Relaxed crystal structures

ZrNbNi6 (P-6m2), relaxed in revTPSS:
{"group": "P-6m2", "cell": {"a": 5.152, "c": 4.26}, "sites": [["Zr", "1a", 0, 0, 0], ["Nb", "1d", "1/3", "2/3", 0.5], ["Ni", "3j", 0.5049, 0.4951, 0], ["Ni", "3k", 0.8239, 0.1761, 0.5]]}
